Relaxed structures from a DFT study of a Si dangling bond (backed by three Si) near the interface of Al-doped HfO2/SiO2 on Si(001)

They can include metastable forms and reference structures, such as a clean host or a free molecule. Learned potentials proposed many of the starting structures, and made any amorphous part.

A periodic cell (Al4H3Hf30O130Si122, net moment 1 μB), relaxed in HSE06:
289
Lattice="10.8885 0 0 0 10.8885 0 1.0586 -0.7859 38.2747" pbc="T T T"
O 0.206 5.352 0.005
O 8.331 8.02 0.004
O 3 2.801 0.163
Si 9.421 9.187 0.296
Si 1.987 1.554 0.418
Si 9.978 4.243 0.489
Si 1.245 6.491 0.547
Si 6.48 0.758 0.583
Si 7.274 6.921 0.571
Si 4.126 3.848 0.677
Si 4.833 9.932 0.669
Si 0.254 2.605 1.688
Si 0.126 8.13 1.749
Si 8.343 10.769 1.706
Si 3.018 -0.035 1.806
Si 5.712 8.122 1.846
Si 5.665 2.579 1.863
Si 2.897 5.424 1.859
Si 8.434 5.364 1.856
Si 9.741 1.268 3.04
Si 7.043 3.988 3.148
Si 1.573 9.47 3.066
Si 1.562 3.976 3.161
Si 4.296 6.78 3.159
Si 9.739 6.767 3.214
Si 7.083 9.433 3.221
Si 4.287 1.3 3.268
Si 0.218 -0.062 4.441
Si 5.684 -0.082 4.545
Si 8.419 2.635 4.472
Si 0.224 5.369 4.512
Si 5.667 5.378 4.482
Si 2.922 8.135 4.488
Si 2.92 2.671 4.566
Si 8.396 8.088 4.592
Si 1.59 6.744 5.848
Si 1.55 1.287 5.87
Si 7.048 1.305 5.858
Si 4.312 4.04 5.865
Si 9.742 4.013 5.864
Si 7.005 6.722 5.896
Si 4.287 9.463 5.882
Si 9.779 9.478 5.861
Si 2.928 -0.058 7.235
Si 8.403 -0.056 7.201
Si 0.209 2.66 7.23
Si 5.673 2.668 7.206
Si 2.958 5.403 7.207
Si 8.381 5.365 7.239
Si 0.227 8.1 7.208
Si 5.642 8.097 7.238
Si 4.31 1.316 8.577
Si 9.735 1.293 8.579
Si 1.597 4.041 8.553
Si 7.012 4.013 8.593
Si 4.288 6.74 8.6
Si 9.747 6.756 8.584
Si 1.563 9.455 8.579
Si 7.029 9.487 8.555
Si 11.079 -0.078 9.93
Si 5.686 -0.041 9.932
Si 8.366 2.634 9.928
Si 2.943 2.685 9.925
Si 5.658 5.384 9.945
Si 11.141 5.4 9.921
Si 2.921 8.108 9.932
Si 8.372 8.136 9.927
Si 1.568 1.293 11.238
Si 9.765 4 11.209
Si 4.3 9.476 11.241
Si 7.036 1.299 11.35
Si 4.304 4.027 11.312
Si 1.582 6.769 11.328
Si 7.002 6.787 11.275
Si 9.703 9.492 11.333
Si 8.432 5.405 12.507
Si 2.961 -0.035 12.57
Si 11.07 2.616 12.584
Si 5.611 8.132 12.649
Si 5.672 2.677 12.683
Si 2.975 5.415 12.672
Si 11.082 8.144 12.667
Si 8.363 -0.059 12.771
Si 1.562 3.998 13.872
Si 7.065 4.134 13.906
Si 4.296 1.288 14.001
Si 9.711 6.743 13.963
Si 1.594 9.529 13.953
Si 9.745 1.332 14.108
Si 4.308 6.763 14.101
Si 6.928 9.469 14.094
Si 7.87 7.602 15.103
Si 2.751 2.526 15.228
Si 10.9 5.126 15.182
Si 6.22 5.895 15.209
Si 0.596 0.264 15.323
Si 8.592 3.044 15.277
Si 3.041 8.327 15.344
Si 5.263 10.552 15.421
O 9.768 4.087 15.727
O 1.652 1.427 15.755
O 4.162 9.41 15.824
H 3.365 3.187 16.404
O 0.822 5.636 16.49
O 7.798 2.679 16.657
O 2.267 7.796 16.684
O 5.668 0.312 16.847
O 6.106 5.41 16.77
O 11.155 10.456 16.765
Si 1.18 6.873 17.447
O 9.703 1.439 17.822
O 10.698 7.65 17.787
Si 10.5 0.088 18.136
Si 8.286 2.146 18.101
O 4.013 5.142 18.227
Si 5.562 5.584 18.266
Si 5.985 0.125 18.428
O 9.505 9.82 18.649
O 7.207 1.144 18.705
O 6.491 9.511 18.69
O 1.764 6.314 18.839
O 5.692 7.092 18.803
O 8.256 7.582 18.889
Si 9.724 8.24 18.923
O 8.517 3.286 19.221
O 6.327 4.632 19.308
O 0.65 0.404 19.35
O 4.784 0.485 19.43
Si 2.897 5.303 19.375
Si 6.794 8.108 19.396
O 2.245 3.848 19.706
Si 7.54 4.106 20.205
O 10.388 8.083 20.387
O 3.563 5.908 20.719
O 8.457 5.322 20.796
Si 11.12 0.751 20.875
O 9.492 0.976 20.947
O 6.762 8.174 21.009
Si 2.226 3.103 21.139
O 6.81 0.205 21.317
O 0.922 2.138 21.335
Hf 4.821 0.726 21.4
O 3.541 2.26 21.444
O 6.898 3.252 21.437
Si 8.273 0.457 21.848
O 11.487 10.401 21.852
Si 9.058 5.685 22.238
O 1.863 7.901 22.176
Hf 10.843 8.572 22.201
O 3.803 10.185 22.202
O 2.055 4.286 22.266
O 10.612 5.44 22.517
Hf 2.943 6.329 22.517
Al 7.576 8.48 22.472
O 8.801 9.863 22.508
O 8.927 7.3 22.637
O 8.098 1.33 23.226
O 8.141 4.806 23.279
O 5.273 1.541 23.395
Hf 6.78 2.953 23.399
O 4.149 7.564 23.498
Al 0.806 4.459 23.565
Hf 2.865 9.349 23.651
O 6.91 8.879 24.056
O 0.75 8.778 24.229
O 5.128 3.828 24.337
O 1.855 5.776 24.272
O 10.374 3.763 24.597
Hf 8.52 -0.291 24.674
O 2.671 0.368 24.666
O 10.276 0.591 24.675
O 2.003 3.197 24.68
Hf 3.837 2.147 24.778
Hf 5.522 7.847 25.229
Hf 8.719 5.043 25.252
O 6.908 6.122 25.298
O 7.513 3.365 25.377
O 3.925 9.207 25.422
Hf 11.203 2.085 25.461
O 10.162 6.271 25.796
O 7.575 0.796 25.89
O 4.28 6.196 25.912
Hf 11.01 8.118 26.019
O 9.271 9.267 26.028
Hf 2.456 5.151 26.075
Hf 5.691 4.687 26.153
O 4.442 1.242 26.471
O 3.848 3.713 26.633
Hf 2.974 -0.259 26.72
O 1.604 1.438 26.861
O 1.52 6.744 27.01
O 6.236 8.434 27.01
O 1.424 9.284 27.114
Hf 8.058 2.205 27.197
O 10.072 2.196 27.186
O 0.945 4.231 27.151
O 8.654 4.602 27.354
O 6.245 3.197 27.592
O 6.089 5.803 27.916
O 10.017 7.656 27.881
Hf 10.401 5.623 28.003
Hf 8.731 9.25 28.044
O 3.81 9.044 28.229
Hf 4.424 2.339 28.34
O 7.937 0.321 28.351
Hf 0.976 2.571 28.515
O 3.086 0.723 28.618
Hf 5.597 7.638 28.731
Hf 2.019 7.938 28.657
O 3.598 6.577 29.026
O 2.769 3.355 29.118
O 10.216 9.989 29.073
Hf 7.091 4.663 29.199
O 7.632 8.217 29.328
O 7.941 2.777 29.436
O 5.415 0.891 29.506
O 10.819 4.05 29.483
O 11.65 6.534 29.606
O 5.205 3.849 29.829
O 8.908 5.728 29.767
Hf 3.843 -0.606 29.937
Hf 7.396 1.022 30.098
O 1.863 9.432 30.137
Hf 3.591 4.986 30.229
O 11.726 1.494 30.316
O 6.449 6.283 30.449
O 5.047 8.647 30.483
Al 8.078 7.066 30.733
Hf 10.95 -0.436 30.776
Hf 10.928 5.318 31.05
O 8.91 0.155 31.16
O 1.967 4.82 31.463
O 3.817 -0.104 31.826
O 6.557 0.282 31.847
O 4.038 6.112 31.823
Al 1.223 2.184 31.932
O 9.475 6.603 32.032
O 7.486 8.224 31.998
O 10.103 9.144 32.241
Hf 5.438 7.589 32.266
O 10.881 3.447 32.381
O 0.929 7.033 32.538
Si 5.148 -0.021 32.69
O 11.467 0.645 32.651
O 2.765 2.46 32.659
Hf 7.965 9.993 32.765
Si 10.382 7.679 32.905
O 7.292 3.435 33.168
O 6.278 6.029 33.224
Hf 2.554 6.003 33.266
O 5.682 9.447 33.256
O 3.53 7.975 33.376
O 5.114 1.357 33.506
O 9.171 1.413 33.625
O 4.702 3.9 33.559
Si 3.949 2.465 33.736
Si 6.2 4.54 33.773
Si 10.96 3.703 34.049
Si 10.693 0.926 34.056
Si 8.306 2.713 34.234
O 1.069 4.904 34.227
O 10.115 7.962 34.499
O 9.431 3.841 34.589
O 3.499 -0.467 34.692
O 7.617 -0.475 34.691
O 11.422 2.241 34.662
Si 3.215 8.834 34.73
O 10.674 -0.368 34.994
O 3.474 5.846 35.018
O 1.631 8.614 34.987
O 3.512 2.09 35.262
O 6.625 4.573 35.317
O 7.504 2.04 35.449
Si 11.022 8.984 35.44
Si 7.088 0.513 35.861
Si 3.894 0.619 35.866
O 4.041 8.199 35.957
O 5.482 0.458 36.165
Si 3.911 6.623 36.342
Si 6.387 4.949 36.845
O 5.321 6.147 36.955
O 10.867 8.875 37.032
O 2.93 0.243 37.126
O 7.851 0.217 37.255
H 10.382 2.908 37.548
O 7.766 5.427 37.497
O 2.819 6.496 37.507
H 5.606 8.829 37.529
O 5.86 3.638 37.595

A periodic cell (Al4H3Hf30O130Si122, charge -1), relaxed in HSE06:
289
Lattice="10.8885 0 0 0 10.8885 0 1.0586 -0.7859 38.2747" pbc="T T T"
O 2.994 2.798 0.141
Si 9.411 9.187 0.297
Si 1.978 1.556 0.416
Si 9.969 4.245 0.486
Si 1.235 6.49 0.546
Si 6.471 0.76 0.583
Si 7.267 6.924 0.568
Si 4.113 3.848 0.672
Si 4.824 9.933 0.666
Si 0.244 2.607 1.685
Si 0.117 8.131 1.747
Si 8.333 10.77 1.705
Si 3.007 -0.034 1.804
Si 5.702 8.123 1.842
Si 5.654 2.582 1.86
Si 2.886 5.423 1.856
Si 8.425 5.365 1.853
Si 9.732 1.27 3.039
Si 7.033 3.99 3.146
Si 1.563 9.473 3.065
Si 1.551 3.977 3.162
Si 4.286 6.78 3.156
Si 9.728 6.768 3.212
Si 7.071 9.434 3.219
Si 4.276 1.303 3.267
Si 0.207 -0.061 4.442
Si 5.672 -0.081 4.545
Si 8.409 2.636 4.471
Si 0.212 5.37 4.513
Si 5.657 5.38 4.481
Si 2.911 8.136 4.487
Si 2.909 2.672 4.567
Si 8.383 8.088 4.589
Si 1.578 6.746 5.849
Si 1.538 1.288 5.872
Si 7.037 1.306 5.858
Si 4.301 4.042 5.864
Si 9.731 4.014 5.866
Si 6.993 6.723 5.898
Si 4.276 9.465 5.883
Si 9.764 9.477 5.858
Si 2.915 -0.057 7.237
Si 8.391 -0.057 7.202
Si 5.661 2.671 7.205
Si 11.086 2.66 7.234
Si 2.948 5.405 7.207
Si 8.369 5.367 7.242
Si 0.211 8.101 7.207
Si 5.63 8.099 7.242
Si 4.299 1.319 8.578
Si 9.721 1.291 8.581
Si 1.587 4.043 8.556
Si 7 4.013 8.595
Si 4.274 6.743 8.604
Si 9.737 6.757 8.588
Si 1.544 9.456 8.578
Si 7.017 9.49 8.561
Si 11.063 -0.081 9.935
Si 5.672 -0.035 9.936
Si 8.353 2.63 9.932
Si 2.934 2.689 9.928
Si 5.65 5.389 9.946
Si 11.132 5.4 9.926
Si 2.898 8.11 9.932
Si 8.361 8.138 9.931
Si 1.555 1.295 11.238
Si 9.749 4.002 11.207
Si 4.28 9.475 11.233
Si 4.296 4.033 11.316
Si 1.567 6.771 11.341
Si 6.991 6.79 11.28
Si 9.69 9.491 11.343
Si 7.024 1.299 11.363
Si 8.438 5.422 12.509
Si 2.951 -0.033 12.568
Si 11.057 2.621 12.58
Si 5.603 8.151 12.639
Si 5.672 2.697 12.694
Si 2.979 5.428 12.68
Si 11.043 8.119 12.687
Si 8.328 -0.083 12.786
Si 1.545 4.016 13.865
Si 7.056 4.18 13.91
Si 1.578 9.518 13.94
Si 4.298 1.288 13.996
Si 9.606 6.793 14.006
Si 9.726 1.326 14.096
Si 4.343 6.766 14.102
Si 6.957 9.374 14.114
Si 10.863 5.167 15.148
Si 2.738 2.529 15.209
Si 6.326 6.012 15.216
Si 0.586 0.261 15.307
Si 8.584 3.058 15.252
Si 3.048 8.324 15.318
Si 7.979 7.726 15.448
Si 5.292 10.525 15.383
O 1.64 1.427 15.739
O 9.771 4.084 15.709
O 4.149 9.424 15.807
H 3.345 3.183 16.394
O 0.795 5.65 16.474
O 7.803 2.684 16.646
O 6.099 5.405 16.746
O 2.276 7.795 16.671
O 5.685 0.283 16.829
O 11.157 10.461 16.764
Si 1.182 6.876 17.423
O 9.705 1.442 17.834
O 10.721 7.667 17.811
Si 10.505 0.091 18.129
Si 8.285 2.149 18.083
O 4.027 5.138 18.23
Si 5.577 5.587 18.236
Si 5.992 0.12 18.403
O 7.201 1.154 18.698
O 6.497 9.519 18.73
O 9.514 9.832 18.674
O 1.768 6.306 18.819
O 5.702 7.087 18.808
Si 9.731 8.25 18.923
O 8.271 7.583 18.979
O 8.52 3.28 19.22
O 6.331 4.636 19.299
O 0.656 0.414 19.35
O 4.788 0.488 19.415
Si 2.903 5.308 19.357
Si 6.791 8.106 19.412
O 2.257 3.851 19.709
Si 7.541 4.107 20.189
O 10.414 8.099 20.393
O 3.551 5.92 20.715
O 8.463 5.314 20.796
Si 11.128 0.76 20.87
O 9.501 0.99 20.958
O 6.721 8.173 21.033
Si 2.233 3.11 21.138
O 6.812 0.22 21.322
O 0.931 2.146 21.342
Hf 4.826 0.73 21.37
O 6.896 3.259 21.434
O 3.548 2.268 21.459
Si 8.278 0.466 21.844
O 0.604 10.415 21.86
Si 9.058 5.689 22.233
O 1.869 7.913 22.188
Hf 10.843 8.585 22.193
O 3.808 10.196 22.198
O 2.06 4.294 22.268
O 10.61 5.445 22.526
Hf 2.945 6.331 22.507
Al 7.572 8.483 22.468
O 8.799 9.868 22.506
O 8.924 7.304 22.634
O 8.101 1.336 23.228
O 8.141 4.81 23.279
O 5.277 1.543 23.394
Hf 6.779 2.955 23.385
O 4.155 7.568 23.498
Al 0.809 4.462 23.563
Hf 2.869 9.349 23.635
O 6.917 8.887 24.062
O 0.757 8.785 24.238
O 5.125 3.834 24.335
O 1.855 5.778 24.275
O 10.375 3.763 24.599
Hf 8.51 -0.291 24.666
O 2.662 0.374 24.664
O 10.272 0.586 24.676
O 2.003 3.196 24.677
Hf 3.839 2.146 24.756
Hf 8.719 5.044 25.243
Hf 5.521 7.853 25.221
O 6.908 6.127 25.296
O 7.512 3.371 25.375
O 3.929 9.216 25.418
Hf 11.206 2.08 25.45
O 10.158 6.275 25.802
O 7.57 0.798 25.887
O 4.281 6.204 25.912
Hf 11.01 8.126 26.014
O 9.268 9.269 26.025
Hf 5.691 4.69 26.147
Hf 2.458 5.16 26.074
O 4.436 1.251 26.46
O 3.848 3.725 26.64
Hf 2.971 -0.254 26.707
O 1.596 1.441 26.863
O 1.52 6.754 27.005
O 6.237 8.44 27.009
O 1.422 9.29 27.115
Hf 8.056 2.21 27.188
O 10.069 2.203 27.177
O 0.946 4.243 27.155
O 8.649 4.607 27.353
O 6.243 3.2 27.589
O 6.087 5.806 27.913
O 10.014 7.662 27.884
Hf 10.394 5.631 27.998
Hf 8.724 9.252 28.037
O 3.81 9.042 28.226
O 7.933 0.324 28.347
Hf 4.417 2.344 28.328
Hf 0.966 2.58 28.507
O 3.089 0.722 28.607
Hf 5.593 7.64 28.725
Hf 2.016 7.942 28.652
O 3.594 6.577 29.021
O 2.763 3.354 29.117
O 10.209 9.996 29.067
Hf 7.089 4.666 29.194
O 7.627 8.221 29.326
O 7.939 2.781 29.434
O 5.412 0.895 29.501
O 10.809 4.055 29.481
O 11.648 6.538 29.602
O 5.201 3.853 29.824
O 8.904 5.735 29.764
Hf 3.843 -0.602 29.928
Hf 7.392 1.026 30.091
O 1.859 9.438 30.131
Hf 3.586 4.986 30.223
O 11.72 1.498 30.308
O 6.446 6.285 30.447
O 5.044 8.649 30.479
Al 8.073 7.071 30.73
Hf 10.946 -0.431 30.768
Hf 10.923 5.324 31.045
O 8.906 0.16 31.156
O 1.961 4.822 31.458
O 3.812 -0.102 31.818
O 6.551 0.282 31.84
O 4.032 6.115 31.816
Al 1.216 2.189 31.925
O 9.469 6.607 32.028
O 7.481 8.227 31.996
O 10.099 9.148 32.231
Hf 5.431 7.592 32.262
O 10.874 3.451 32.374
O 0.923 7.038 32.531
O 11.46 0.65 32.644
Si 5.142 -0.018 32.684
O 2.758 2.463 32.652
Hf 7.961 9.998 32.76
Si 10.376 7.685 32.899
O 7.284 3.439 33.161
O 6.27 6.032 33.221
Hf 2.548 6.008 33.26
O 5.675 9.45 33.251
O 3.523 7.98 33.369
O 5.109 1.363 33.493
O 9.164 1.418 33.618
O 4.694 3.903 33.553
Si 3.942 2.468 33.729
Si 6.192 4.543 33.771
Si 10.686 0.93 34.049
Si 10.952 3.707 34.042
Si 8.297 2.717 34.23
O 1.059 4.91 34.218
O 10.106 7.967 34.491
O 9.423 3.845 34.581
O 3.493 -0.463 34.683
O 7.612 -0.471 34.683
O 11.415 2.245 34.654
Si 3.206 8.839 34.724
O 10.664 -0.364 34.986
O 3.465 5.851 35.009
O 1.619 8.621 34.972
O 3.505 2.091 35.253
O 6.62 4.571 35.312
O 7.497 2.041 35.442
Si 11.013 8.988 35.438
Si 7.082 0.513 35.859
Si 3.885 0.621 35.865
O 4.027 8.202 35.95
O 5.474 0.459 36.151
Si 3.901 6.625 36.338
Si 6.38 4.951 36.842
O 5.317 6.153 36.936
O 10.859 8.877 37.026
O 2.919 0.242 37.118
O 7.843 0.216 37.249
H 10.375 2.91 37.543
O 7.759 5.429 37.489
O 2.811 6.491 37.499
H 5.6 8.834 37.525
O 5.845 3.643 37.588
O 1.253 4.568 38.268
O 9.381 7.236 38.264

A periodic cell (Al4H4Hf30O130Si122), relaxed in r2SCAN:
290
Lattice="10.8885 0 0 0 10.8885 0 1.0586 -0.7859 38.2747" pbc="T T T"
O 2.979 2.791 0.134
Si 9.402 9.186 0.285
Si 1.958 1.546 0.39
Si 9.956 4.242 0.455
Si 1.224 6.497 0.514
Si 7.255 6.914 0.544
Si 6.461 0.76 0.555
Si 4.105 3.842 0.649
Si 4.815 9.926 0.629
Si 0.227 2.601 1.662
Si 0.104 8.123 1.735
Si 8.318 10.767 1.691
Si 5.642 2.575 1.843
Si 2.875 5.422 1.827
Si 8.412 5.356 1.833
Si 5.689 8.116 1.817
Si 2.994 10.84 1.774
Si 9.719 1.263 3.025
Si 1.54 3.972 3.136
Si 7.023 3.981 3.131
Si 4.275 6.772 3.136
Si 1.556 9.461 3.05
Si 4.262 1.289 3.245
Si 9.717 6.756 3.197
Si 7.057 9.424 3.204
Si 0.198 -0.071 4.428
Si 5.658 -0.092 4.533
Si 8.396 2.626 4.462
Si 2.895 2.661 4.547
Si 0.202 5.358 4.499
Si 5.645 5.37 4.467
Si 2.901 8.122 4.476
Si 8.372 8.078 4.577
Si 1.568 6.73 5.841
Si 9.756 9.467 5.85
Si 1.529 1.277 5.86
Si 7.024 1.293 5.85
Si 4.289 4.027 5.851
Si 9.721 4.001 5.857
Si 6.983 6.711 5.887
Si 4.265 9.451 5.875
Si 2.904 -0.07 7.231
Si 8.381 -0.07 7.197
Si 11.075 2.646 7.227
Si 5.648 2.656 7.201
Si 2.936 5.386 7.202
Si 8.358 5.354 7.235
Si 0.203 8.087 7.203
Si 5.621 8.084 7.236
Si 4.287 1.302 8.578
Si 9.713 1.278 8.58
Si 1.578 4.021 8.557
Si 6.989 3.999 8.591
Si 4.266 6.724 8.598
Si 9.725 6.742 8.585
Si 1.538 9.441 8.578
Si 7.01 9.471 8.559
Si 5.665 -0.056 9.936
Si 11.055 -0.096 9.937
Si 8.343 2.62 9.931
Si 2.921 2.663 9.939
Si 5.633 5.367 9.949
Si 11.122 5.384 9.924
Si 2.897 8.092 9.934
Si 8.351 8.119 9.939
Si 9.746 3.983 11.212
Si 4.277 9.457 11.246
Si 1.547 1.263 11.255
Si 4.284 4.01 11.326
Si 1.564 6.752 11.337
Si 6.976 6.766 11.287
Si 9.684 9.474 11.349
Si 7.015 1.283 11.357
Si 8.418 5.383 12.517
Si 2.94 -0.071 12.598
Si 11.046 2.593 12.593
Si 5.651 2.657 12.7
Si 2.956 5.401 12.691
Si 5.572 8.118 12.661
Si 11.066 8.12 12.687
Si 8.331 -0.079 12.787
Si 1.539 3.976 13.878
Si 7.053 4.111 13.923
Si 4.274 1.265 14.022
Si 9.688 6.725 13.981
Si 1.588 9.48 13.995
Si 9.725 1.305 14.123
Si 4.285 6.745 14.139
Si 6.89 9.446 14.111
Si 2.724 2.507 15.244
Si 10.889 5.11 15.194
Si 6.221 5.884 15.218
Si 7.876 7.617 15.174
Si 0.582 0.23 15.333
Si 8.585 3.02 15.3
Si 3.024 8.288 15.436
Si 5.236 10.539 15.462
O 1.627 1.404 15.781
O 9.757 4.071 15.752
O 4.138 9.396 15.901
H 3.338 3.173 16.419
O 0.832 5.595 16.501
H 8.227 7.932 16.577
O 7.826 2.644 16.698
O 6.128 5.39 16.781
O 2.284 7.736 16.801
O 11.153 10.395 16.768
O 5.643 0.346 16.875
Si 1.187 6.777 17.527
O 9.776 1.421 17.87
O 10.699 7.554 17.873
Si 8.347 2.117 18.134
Si 10.53 0.032 18.154
O 4.025 5.083 18.238
Si 5.566 5.561 18.271
Si 5.986 0.165 18.452
O 9.5 9.78 18.646
O 7.283 1.087 18.725
O 6.386 9.518 18.718
O 5.658 7.075 18.804
O 1.74 6.111 18.898
O 8.207 7.591 18.96
Si 9.698 8.204 18.959
O 8.552 3.266 19.256
O 6.347 4.613 19.305
O 0.715 0.277 19.357
Si 2.951 5.176 19.433
Si 6.727 8.116 19.422
O 4.826 0.645 19.473
O 2.47 3.661 19.833
Si 7.556 4.098 20.214
O 10.356 8.049 20.424
O 8.458 5.34 20.786
O 3.619 5.834 20.755
Si 11.188 0.625 20.887
O 9.563 0.907 20.894
O 6.656 8.197 21.032
O 6.871 0.156 21.318
Si 2.249 3.035 21.31
O 0.995 2.007 21.357
O 6.901 3.249 21.445
Hf 4.912 0.751 21.451
Si 8.343 0.457 21.828
O 0.637 10.284 21.884
O 3.527 2.259 21.951
Si 8.988 5.787 22.232
O 1.899 7.869 22.159
O 3.858 10.205 22.17
O 1.912 4.306 22.28
Hf 10.827 8.443 22.252
O 10.585 5.758 22.509
Hf 3.019 6.343 22.544
Al 7.492 8.589 22.469
O 8.83 9.877 22.53
O 8.783 7.368 22.647
O 8.213 1.394 23.166
O 8.169 4.826 23.27
O 5.489 1.456 23.38
Hf 6.869 2.963 23.43
Al 0.707 4.705 23.53
O 4.204 7.625 23.463
Hf 2.86 9.357 23.598
O 6.868 8.985 24.063
O 0.769 8.765 24.226
O 1.895 5.845 24.258
O 5.135 3.776 24.369
Hf 3.833 2.066 24.477
O 10.415 3.847 24.525
O 2.61 0.367 24.572
Hf 8.593 -0.228 24.653
O 10.332 0.685 24.669
O 2.161 3.247 24.818
Hf 5.537 7.927 25.24
Hf 8.708 5.137 25.267
O 6.927 6.186 25.286
O 7.579 3.406 25.37
O 3.927 9.271 25.387
Hf 11.253 2.193 25.452
O 10.227 6.31 25.678
O 7.568 0.837 25.831
O 4.305 6.268 25.842
Hf 11.023 8.15 26.024
O 9.302 9.318 25.994
Hf 2.482 5.155 26.088
Hf 5.683 4.731 26.157
O 4.329 1.422 26.331
Hf 2.958 -0.188 26.672
O 1.532 1.394 26.881
O 3.901 3.998 26.951
O 1.499 6.742 27.034
O 6.321 8.504 27.021
O 10.064 2.27 27.146
O 0.951 4.223 27.12
O 1.457 9.301 27.108
Hf 8.068 2.22 27.165
O 8.681 4.69 27.34
O 6.277 3.222 27.566
O 9.927 7.626 27.811
O 6.135 5.852 27.898
Hf 10.44 5.644 27.998
Hf 8.674 9.24 28
O 3.858 9.057 28.198
O 7.959 0.342 28.308
Hf 4.425 2.41 28.304
Hf 0.969 2.575 28.518
O 3.136 0.746 28.551
Hf 5.619 7.67 28.729
Hf 2.066 7.964 28.651
O 3.623 6.6 29.017
O 10.194 9.923 29.051
O 2.743 3.315 29.195
Hf 7.113 4.694 29.188
O 7.974 2.806 29.414
O 7.629 8.24 29.352
O 5.445 0.914 29.462
O 10.834 4.079 29.469
O 11.639 6.594 29.605
O 5.221 3.873 29.81
O 8.923 5.746 29.782
Hf 3.886 -0.567 29.893
Hf 7.417 1.049 30.063
O 1.89 9.463 30.105
Hf 3.598 4.999 30.209
O 11.699 1.473 30.281
O 6.455 6.297 30.448
O 5.06 8.676 30.476
Hf 10.944 -0.458 30.738
Al 8.083 7.081 30.749
Hf 10.925 5.35 31.044
O 8.924 0.17 31.121
O 1.966 4.854 31.446
O 3.823 -0.052 31.779
O 6.569 0.322 31.825
O 4.044 6.133 31.798
Al 1.21 2.174 31.895
O 7.485 8.249 32.004
O 9.465 6.609 32.052
O 10.095 9.157 32.235
O 10.875 3.45 32.341
Hf 5.432 7.62 32.26
O 0.93 7.064 32.529
O 11.462 0.638 32.626
O 2.743 2.471 32.634
Si 5.151 0.02 32.656
Hf 7.973 10.026 32.745
Si 10.376 7.694 32.909
O 7.267 3.448 33.131
Hf 2.554 6.018 33.239
O 6.274 6.058 33.215
O 5.662 9.485 33.236
O 3.521 7.997 33.351
O 5.109 1.391 33.487
O 4.672 3.934 33.513
O 9.152 1.41 33.587
Si 3.93 2.492 33.709
Si 6.178 4.559 33.74
Si 10.683 0.928 34.027
Si 10.949 3.713 34.011
Si 8.287 2.719 34.191
O 1.056 4.918 34.196
O 9.413 3.85 34.543
O 10.105 7.97 34.503
O 11.405 2.249 34.633
O 7.609 -0.468 34.675
O 3.474 -0.44 34.659
Si 3.206 8.857 34.706
O 10.659 -0.355 34.984
O 3.473 5.856 34.996
O 1.624 8.625 34.979
O 3.499 2.119 35.242
O 6.589 4.576 35.29
O 7.486 2.054 35.416
Si 11.014 8.999 35.434
Si 7.071 0.528 35.837
Si 3.873 0.64 35.839
O 4.041 8.218 35.93
O 5.462 0.471 36.145
Si 3.901 6.64 36.321
Si 6.364 4.946 36.821
O 5.301 6.15 36.954
O 10.859 8.89 37.028
O 2.9 0.246 37.092
O 7.841 0.233 37.231
H 10.356 2.908 37.514
O 7.752 5.415 37.468
O 2.792 6.519 37.478
H 5.603 8.827 37.486
O 5.839 3.624 37.562
O 1.242 4.568 38.241
O 9.373 7.23 38.251
